Relaxed surfaces of Ag2CdSnS2Se2 (P21)

Miller indices refer to the conventional cell with roughly a = 6.0 Å, b = 11.6 Å, c = 6.0 Å, beta = 90.3°. A slab's termination, or an adsorbate's site, needn't be the most stable one. Unless it was free, the lattice is the bulk crystal's, which may come from another functional.

A (100) slab with O added as an adsorbate (8 Ag, 4 Cd, 1 O, 8 S, 8 Se and 4 Sn atoms), relaxed in r2SCAN+rVV10 with the first 22 atoms held:
33
Lattice="5.9802 0 0 0 11.5681 0 0 0 26.2712" pbc="T T F"
Se 5.729 1.547 5.877
Se 3.3 9.76 5.873
Sn 4.438 11.452 7.234
Ag 1.605 9.57 7.651
Cd 1.267 2.139 7.761
Ag 4.464 5.723 8.599
S 0.44 4.405 8.804
S 3.249 1.336 8.908
S 2.704 7.281 8.906
S 5.767 10.311 8.998
Ag 4.717 3.044 10.057
Ag 1.593 0.007 10.253
Cd 4.392 8.636 10.258
Sn 1.553 5.809 10.483
Se 3.078 4.253 11.782
Se 0.009 1.466 11.893
Se 5.969 7.25 11.878
Se 2.9 10.037 11.99
Sn 4.425 0.025 13.288
Cd 1.586 2.852 13.513
Ag 4.386 5.791 13.519
Ag 1.261 8.829 13.714
S 2.85 7.214 14.73
S 3.113 1.359 14.892
S 0.172 4.467 14.888
S 5.527 10.195 14.924
Ag 1.787 11.01 15.653
Ag 4.09 3.441 15.911
Sn 1.586 5.868 16.325
Cd 4.211 8.494 16.405
O 2.015 9.148 17.09
Se 0.731 8.06 17.65
Se 3.171 4.796 17.874

A (100) slab with O added as an adsorbate (8 Ag, 4 Cd, 1 O, 8 S, 8 Se and 4 Sn atoms), relaxed in r2SCAN+rVV10 with the first 22 atoms held:
33
Lattice="5.9802 0 0 0 11.5681 0 0 0 26.2712" pbc="T T F"
Se 5.729 1.547 5.877
Se 3.3 9.76 5.873
Sn 4.438 11.452 7.234
Ag 1.605 9.57 7.651
Cd 1.267 2.139 7.761
Ag 4.464 5.723 8.599
S 0.44 4.405 8.804
S 3.249 1.336 8.908
S 2.704 7.281 8.906
S 5.767 10.311 8.998
Ag 4.717 3.044 10.057
Ag 1.593 0.007 10.253
Cd 4.392 8.636 10.258
Sn 1.553 5.809 10.483
Se 3.078 4.253 11.782
Se 0.009 1.466 11.893
Se 5.969 7.25 11.878
Se 2.9 10.037 11.99
Sn 4.425 0.025 13.288
Cd 1.586 2.852 13.513
Ag 4.386 5.791 13.519
Ag 1.261 8.829 13.714
S 3.165 1.38 14.82
S 0.123 4.457 14.794
S 2.778 7.166 14.881
S 5.761 10.391 14.968
Cd 4.807 8.2 15.889
Ag 0.865 0.787 15.955
Ag 4.323 3.334 16.038
Sn 1.503 5.668 16.422
O 1.089 2.473 17.314
Se 2.38 3.548 17.732
Se 0.06 7.147 17.841

A (100) slab with O added as an adsorbate (8 Ag, 4 Cd, 1 O, 8 S, 8 Se and 4 Sn atoms), relaxed in r2SCAN+rVV10 with the first 22 atoms held:
33
Lattice="5.9802 0 0 0 11.5681 0 0 0 26.2712" pbc="T T F"
Se 5.729 1.547 5.877
Se 3.3 9.76 5.873
Sn 4.438 11.452 7.234
Ag 1.605 9.57 7.651
Cd 1.267 2.139 7.761
Ag 4.464 5.723 8.599
S 0.44 4.405 8.804
S 3.249 1.336 8.908
S 2.704 7.281 8.906
S 5.767 10.311 8.998
Ag 4.717 3.044 10.057
Ag 1.593 0.007 10.253
Cd 4.392 8.636 10.258
Sn 1.553 5.809 10.483
Se 3.078 4.253 11.782
Se 0.009 1.466 11.893
Se 5.969 7.25 11.878
Se 2.9 10.037 11.99
Sn 4.425 0.025 13.288
Cd 1.586 2.852 13.513
Ag 4.386 5.791 13.519
Ag 1.261 8.829 13.714
S 3.295 1.511 14.853
S 5.948 4.326 14.875
S 2.865 7.199 14.862
S 5.579 10.248 14.993
Ag 1.523 0.01 15.234
O 2.743 5.901 15.901
Cd 4.933 7.952 15.951
Ag 4.128 3.626 16.359
Sn 1.138 5.133 16.897
Se 2.275 3.279 18.029
Se 0.062 7.081 18.016

A (100) slab with O added as an adsorbate (8 Ag, 4 Cd, 1 O, 8 S, 8 Se and 4 Sn atoms), relaxed in r2SCAN+rVV10 with the first 22 atoms held:
33
Lattice="5.9802 0 0 0 11.5681 0 0 0 26.2712" pbc="T T F"
Se 5.729 1.547 5.877
Se 3.3 9.76 5.873
Sn 4.438 11.452 7.234
Ag 1.605 9.57 7.651
Cd 1.267 2.139 7.761
Ag 4.464 5.723 8.599
S 0.44 4.405 8.804
S 3.249 1.336 8.908
S 2.704 7.281 8.906
S 5.767 10.311 8.998
Ag 4.717 3.044 10.057
Ag 1.593 0.007 10.253
Cd 4.392 8.636 10.258
Sn 1.553 5.809 10.483
Se 3.078 4.253 11.782
Se 0.009 1.466 11.893
Se 5.969 7.25 11.878
Se 2.9 10.037 11.99
Sn 4.425 0.025 13.288
Cd 1.586 2.852 13.513
Ag 4.386 5.791 13.519
Ag 1.261 8.829 13.714
S 0.257 4.553 14.774
S 3.273 1.5 14.859
S 5.541 10.198 14.933
S 2.777 7.131 15.02
Ag 1.498 11.531 15.184
Ag 4.509 3.707 16.166
Cd 4.452 8.236 16.375
Sn 1.729 5.456 16.533
O 0.56 6.41 17.825
Se 2.783 3.74 17.92
Se 0.416 8.222 17.932

A (100) slab with O added as an adsorbate (8 Ag, 4 Cd, 1 O, 8 S, 8 Se and 4 Sn atoms), relaxed in r2SCAN+rVV10 with the first 22 atoms held:
33
Lattice="5.9802 0 0 0 11.5681 0 0 0 26.2712" pbc="T T F"
Se 5.729 1.547 5.877
Se 3.3 9.76 5.873
Sn 4.438 11.452 7.234
Ag 1.605 9.57 7.651
Cd 1.267 2.139 7.761
Ag 4.464 5.723 8.599
S 0.44 4.405 8.804
S 3.249 1.336 8.908
S 2.704 7.281 8.906
S 5.767 10.311 8.998
Ag 4.717 3.044 10.057
Ag 1.593 0.007 10.253
Cd 4.392 8.636 10.258
Sn 1.553 5.809 10.483
Se 3.078 4.253 11.782
Se 0.009 1.466 11.893
Se 5.969 7.25 11.878
Se 2.9 10.037 11.99
Sn 4.425 0.025 13.288
Cd 1.586 2.852 13.513
Ag 4.386 5.791 13.519
Ag 1.261 8.829 13.714
S 2.879 7.229 14.823
S 3.158 1.406 14.885
S 0.205 4.521 14.899
S 5.439 10.108 14.923
Ag 1.404 11.405 15.201
Ag 4.127 3.487 15.767
Sn 1.446 6.007 16.432
Cd 4.51 7.81 16.579
Se 0.805 8.104 17.683
Se 3.227 4.697 17.814
O 4.456 5.944 17.785

A (100) slab with S added as an adsorbate (8 Ag, 4 Cd, 9 S, 8 Se and 4 Sn atoms), relaxed in r2SCAN+rVV10 with the first 22 atoms held:
33
Lattice="5.9802 0 0 0 11.5681 0 0 0 26.2712" pbc="T T F"
Se 5.729 1.547 5.877
Se 3.3 9.76 5.873
Sn 4.438 11.452 7.234
Ag 1.605 9.57 7.651
Cd 1.267 2.139 7.761
Ag 4.464 5.723 8.599
S 0.44 4.405 8.804
S 3.249 1.336 8.908
S 2.704 7.281 8.906
S 5.767 10.311 8.998
Ag 4.717 3.044 10.057
Ag 1.593 0.007 10.253
Cd 4.392 8.636 10.258
Sn 1.553 5.809 10.483
Se 3.078 4.253 11.782
Se 0.009 1.466 11.893
Se 5.969 7.25 11.878
Se 2.9 10.037 11.99
Sn 4.425 0.025 13.288
Cd 1.586 2.852 13.513
Ag 4.386 5.791 13.519
Ag 1.261 8.829 13.714
S 2.863 7.232 14.739
S 3.082 1.331 14.885
S 0.188 4.48 14.888
S 5.616 10.263 14.921
Ag 4.125 3.378 15.893
Ag 1.913 10.94 15.888
Sn 1.664 5.823 16.316
Cd 4.208 8.631 16.34
Se 0.471 7.777 17.711
S 2.102 9.338 17.759
Se 3.194 4.716 17.872

A (100) slab with S added as an adsorbate (8 Ag, 4 Cd, 9 S, 8 Se and 4 Sn atoms), relaxed in r2SCAN+rVV10 with the first 22 atoms held:
33
Lattice="5.9802 0 0 0 11.5681 0 0 0 26.2712" pbc="T T F"
Se 5.729 1.547 5.877
Se 3.3 9.76 5.873
Sn 4.438 11.452 7.234
Ag 1.605 9.57 7.651
Cd 1.267 2.139 7.761
Ag 4.464 5.723 8.599
S 0.44 4.405 8.804
S 3.249 1.336 8.908
S 2.704 7.281 8.906
S 5.767 10.311 8.998
Ag 4.717 3.044 10.057
Ag 1.593 0.007 10.253
Cd 4.392 8.636 10.258
Sn 1.553 5.809 10.483
Se 3.078 4.253 11.782
Se 0.009 1.466 11.893
Se 5.969 7.25 11.878
Se 2.9 10.037 11.99
Sn 4.425 0.025 13.288
Cd 1.586 2.852 13.513
Ag 4.386 5.791 13.519
Ag 1.261 8.829 13.714
S 3.177 1.395 14.839
S 0.098 4.455 14.75
S 2.772 7.151 14.881
S 5.76 10.368 14.958
Cd 4.805 8.195 15.883
Ag 0.936 0.717 16.055
Ag 4.811 2.82 16.262
Sn 1.462 5.657 16.361
Se 2.609 3.742 17.691
Se 0.029 7.079 17.828
S 0.864 2.345 17.857

A (100) slab with S added as an adsorbate (8 Ag, 4 Cd, 9 S, 8 Se and 4 Sn atoms), relaxed in r2SCAN+rVV10 with the first 22 atoms held:
33
Lattice="5.9802 0 0 0 11.5681 0 0 0 26.2712" pbc="T T F"
Se 5.729 1.547 5.877
Se 3.3 9.76 5.873
Sn 4.438 11.452 7.234
Ag 1.605 9.57 7.651
Cd 1.267 2.139 7.761
Ag 4.464 5.723 8.599
S 0.44 4.405 8.804
S 3.249 1.336 8.908
S 2.704 7.281 8.906
S 5.767 10.311 8.998
Ag 4.717 3.044 10.057
Ag 1.593 0.007 10.253
Cd 4.392 8.636 10.258
Sn 1.553 5.809 10.483
Se 3.078 4.253 11.782
Se 0.009 1.466 11.893
Se 5.969 7.25 11.878
Se 2.9 10.037 11.99
Sn 4.425 0.025 13.288
Cd 1.586 2.852 13.513
Ag 4.386 5.791 13.519
Ag 1.261 8.829 13.714
S 0.154 4.458 14.749
S 3.228 1.482 14.791
S 2.706 7.016 14.925
S 5.725 10.389 15.074
Ag 2.118 10.907 15.644
Ag 4.343 3.567 16.049
Sn 1.5 5.494 16.529
Cd 4.43 7.671 16.526
S 4.347 10.245 16.655
Se 2.688 3.81 17.863
Se 0.337 7.096 18.044

A (100) slab (8 Ag, 4 Cd, 8 S, 8 Se and 4 Sn atoms), relaxed in r2SCAN+rVV10 with the first 22 atoms held:
32
Lattice="5.9802 0 0 0 11.5681 0 0 0 26.2712" pbc="T T F"
Se 5.729 1.547 5.877
Se 3.3 9.76 5.873
Sn 4.438 11.452 7.234
Ag 1.605 9.57 7.651
Cd 1.267 2.139 7.761
Ag 4.464 5.723 8.599
S 0.44 4.405 8.804
S 3.249 1.336 8.908
S 2.704 7.281 8.906
S 5.767 10.311 8.998
Ag 4.717 3.044 10.057
Ag 1.593 0.007 10.253
Cd 4.392 8.636 10.258
Sn 1.553 5.809 10.483
Se 3.078 4.253 11.782
Se 0.009 1.466 11.893
Se 5.969 7.25 11.878
Se 2.9 10.037 11.99
Sn 4.425 0.025 13.288
Cd 1.586 2.852 13.513
Ag 4.386 5.791 13.519
Ag 1.261 8.829 13.714
S 0.207 4.52 14.776
S 3.272 1.491 14.865
S 2.724 7.114 14.855
S 5.533 10.186 14.965
Ag 1.517 11.494 15.169
Cd 4.71 7.906 16.001
Ag 4.358 3.761 16.104
Sn 1.537 5.669 16.538
Se 2.683 3.986 17.9
Se 0.248 7.334 17.888

A (100) slab (8 Ag, 4 Cd, 8 S, 8 Se and 4 Sn atoms), relaxed in HSE06+D4 with the first 22 atoms held:
32
Lattice="5.9802 0 0 0 11.5681 0 0 0 26.2712" pbc="T T F"
Se 5.729 1.547 5.877
Se 3.3 9.76 5.873
Sn 4.438 11.452 7.234
Ag 1.605 9.57 7.651
Cd 1.267 2.139 7.761
Ag 4.464 5.723 8.599
S 0.44 4.405 8.804
S 3.249 1.336 8.908
S 2.704 7.281 8.906
S 5.767 10.311 8.998
Ag 4.717 3.044 10.057
Ag 1.593 0.007 10.253
Cd 4.392 8.636 10.258
Sn 1.553 5.809 10.483
Se 3.078 4.253 11.782
Se 0.009 1.466 11.893
Se 5.969 7.25 11.878
Se 2.9 10.037 11.99
Sn 4.425 0.025 13.288
Cd 1.586 2.852 13.513
Ag 4.386 5.791 13.519
Ag 1.261 8.829 13.714
S 3.27 1.488 14.84
S 0.225 4.53 14.764
S 2.746 7.132 14.864
S 5.537 10.196 14.948
Ag 1.506 11.517 15.238
Cd 4.682 7.97 16.047
Ag 4.416 3.745 16.136
Sn 1.546 5.684 16.499
Se 2.678 4.005 17.869
Se 0.268 7.336 17.868

A (100) slab with O added as an adsorbate (8 Ag, 4 Cd, 1 O, 8 S, 8 Se and 4 Sn atoms), relaxed in HSE06+D4 with the first 22 atoms held:
33
Lattice="5.9802 0 0 0 11.5681 0 0 0 26.2712" pbc="T T F"
Se 5.729 1.547 5.877
Se 3.3 9.76 5.873
Sn 4.438 11.452 7.234
Ag 1.605 9.57 7.651
Cd 1.267 2.139 7.761
Ag 4.464 5.723 8.599
S 0.44 4.405 8.804
S 3.249 1.336 8.908
S 2.704 7.281 8.906
S 5.767 10.311 8.998
Ag 4.717 3.044 10.057
Ag 1.593 0.007 10.253
Cd 4.392 8.636 10.258
Sn 1.553 5.809 10.483
Se 3.078 4.253 11.782
Se 0.009 1.466 11.893
Se 5.969 7.25 11.878
Se 2.9 10.037 11.99
Sn 4.425 0.025 13.288
Cd 1.586 2.852 13.513
Ag 4.386 5.791 13.519
Ag 1.261 8.829 13.714
S 3.168 1.385 14.796
S 0.129 4.462 14.769
S 2.77 7.154 14.898
S 5.735 10.373 14.965
Cd 4.737 8.243 15.945
Ag 0.951 0.688 16.016
Ag 4.348 3.331 16.034
Sn 1.473 5.67 16.393
O 1.125 2.478 17.279
Se 2.377 3.584 17.694
Se 0.058 7.143 17.829

A (100) slab with O added as an adsorbate (8 Ag, 4 Cd, 1 O, 8 S, 8 Se and 4 Sn atoms), relaxed in HSE06+D4 with the first 22 atoms held:
33
Lattice="5.9802 0 0 0 11.5681 0 0 0 26.2712" pbc="T T F"
Se 5.729 1.547 5.877
Se 3.3 9.76 5.873
Sn 4.438 11.452 7.234
Ag 1.605 9.57 7.651
Cd 1.267 2.139 7.761
Ag 4.464 5.723 8.599
S 0.44 4.405 8.804
S 3.249 1.336 8.908
S 2.704 7.281 8.906
S 5.767 10.311 8.998
Ag 4.717 3.044 10.057
Ag 1.593 0.007 10.253
Cd 4.392 8.636 10.258
Sn 1.553 5.809 10.483
Se 3.078 4.253 11.782
Se 0.009 1.466 11.893
Se 5.969 7.25 11.878
Se 2.9 10.037 11.99
Sn 4.425 0.025 13.288
Cd 1.586 2.852 13.513
Ag 4.386 5.791 13.519
Ag 1.261 8.829 13.714
S 2.859 7.217 14.728
S 3.122 1.363 14.868
S 0.191 4.48 14.875
S 5.529 10.207 14.913
Ag 1.743 11.08 15.717
Ag 4.173 3.39 15.968
Sn 1.601 5.868 16.298
Cd 4.217 8.508 16.371
O 2 9.138 17.082
Se 0.729 8.034 17.6
Se 3.131 4.764 17.859
